Relaxed crystal structures

Fe4N (P312), relaxed in PBEsol:
{"group": "P312", "cell": {"a": 4.498, "c": 8.437}, "sites": [["Fe", "6l", 0.6765, 0.0118, 0.3791], ["Fe", "6l", 0.34, 0.0066, 0.1275], ["N", "1a", 0, 0, 0], ["N", "2h", "1/3", "2/3", 0.2558]]}

Fe4N (Cmce), relaxed in PBEsol:
{"group": "Cmce", "cell": {"a": 5.222, "b": 8.968, "c": 12.807}, "sites": [["Fe", "8f", 0, 0.6671, 0.0832], ["Fe", "8f", 0, 0.1674, 0.0843], ["Fe", "16g", 0.2496, 0.4154, 0.0835], ["Fe", "8f", 0, 0.5074, 0.2527], ["Fe", "8e", 0.25, 0.2461, 0.25], ["N", "4a", 0, 0, 0], ["N", "8f", 0, 0.3335, 0.1712]]}

Fe4N (I4/mmm), relaxed in PBEsol:
{"group": "I4/mmm", "cell": {"a": 3.713, "c": 14.476}, "sites": [["Fe", "2a", 0, 0, 0], ["Fe", "2b", 0, 0, 0.5], ["Fe", "8g", 0, 0.5, 0.1217], ["Fe", "4e", 0, 0, 0.2442], ["N", "4e", 0, 0, 0.3723]]}

Fe4N (Cmce), relaxed in r2SCAN:
{"group": "Cmce", "cell": {"a": 5.521, "b": 8.825, "c": 13.434}, "sites": [["Fe", "8f", 0, 0.6719, 0.0823], ["Fe", "8f", 0, 0.172, 0.0833], ["Fe", "16g", 0.2492, 0.4219, 0.0849], ["Fe", "8f", 0, 0.5104, 0.2597], ["Fe", "8e", 0.25, 0.2505, 0.25], ["N", "4a", 0, 0, 0], ["N", "8f", 0, 0.3419, 0.167]]}
